Relaxed point defects in HgCd2Te2Se (I-4m2)

Each is one defect in a periodic cell, named by the atoms that it adds and removes. Nearby atoms may have rearranged, and its site needn't be the most stable one. Unless it was free, the lattice is the bulk crystal's, which may come from another functional.

One Cd vacancy (Cd19Hg10Se10Te20), relaxed in r2SCAN+rVV10:
59
Lattice="6.7877 2.2626 9.5165 6.7877 -6.7877 -9.5165 -2.2626 20.3631 9.5165" pbc="T T T"
Te 6.792 -4.518 -7.794
Se 4.534 -2.305 -4.781
Cd 6.791 -2.427 -3.302
Cd 6.786 2.242 -3.314
Te 11.308 -4.511 -1.66
Te 6.789 -0.086 -1.694
Te 2.251 -0.014 -1.659
Te 6.811 4.513 -1.648
Hg 4.539 -0.044 0.004
Hg 9.056 -0.023 -0.006
Hg 4.549 4.511 0.007
Hg 4.53 9.09 0.036
Hg 4.502 13.58 0.039
Te 9.074 2.291 1.615
Te 9.04 6.767 1.634
Te 4.513 2.236 1.671
Te 4.523 6.789 1.686
Te 4.527 11.334 1.737
Cd 11.32 2.238 3.33
Cd 6.807 2.283 3.301
Cd 6.802 6.822 3.344
Cd 2.282 2.15 3.422
Cd 2.249 6.816 3.351
Cd 2.24 11.435 3.422
Cd 6.824 11.426 3.406
Cd 2.237 15.697 3.395
Se 6.848 0.001 4.72
Se 2.263 4.52 4.746
Se 6.794 4.537 4.76
Se 11.315 4.518 4.751
Se 2.266 9.085 4.776
Se 6.784 9.089 4.772
Se 2.317 13.579 4.929
Se 6.754 13.573 4.912
Cd -0.01 13.554 6.125
Cd 9.081 13.6 6.109
Cd 9.084 -0.046 6.208
Cd 4.518 4.547 6.198
Cd 9.062 4.524 6.198
Cd 9.039 9.099 6.22
Cd 4.527 9.21 6.248
Te 4.541 11.685 7.605
Te 4.53 15.487 7.609
Te 4.54 6.865 7.836
Te 9.048 6.8 7.864
Te 9.056 11.369 7.878
Te 0.006 15.798 7.881
Hg 2.467 11.303 9.38
Hg 6.617 11.34 9.393
Hg 2.444 15.802 9.392
Hg 6.617 15.81 9.394
Hg 6.782 6.781 9.56
Te 2.254 18.028 11.15
Te 6.8 18.045 11.136
Te 6.786 9.115 11.153
Te 6.819 13.582 11.164
Cd 4.532 13.574 12.799
Cd 4.532 18.092 12.808
Se 4.488 15.833 14.261
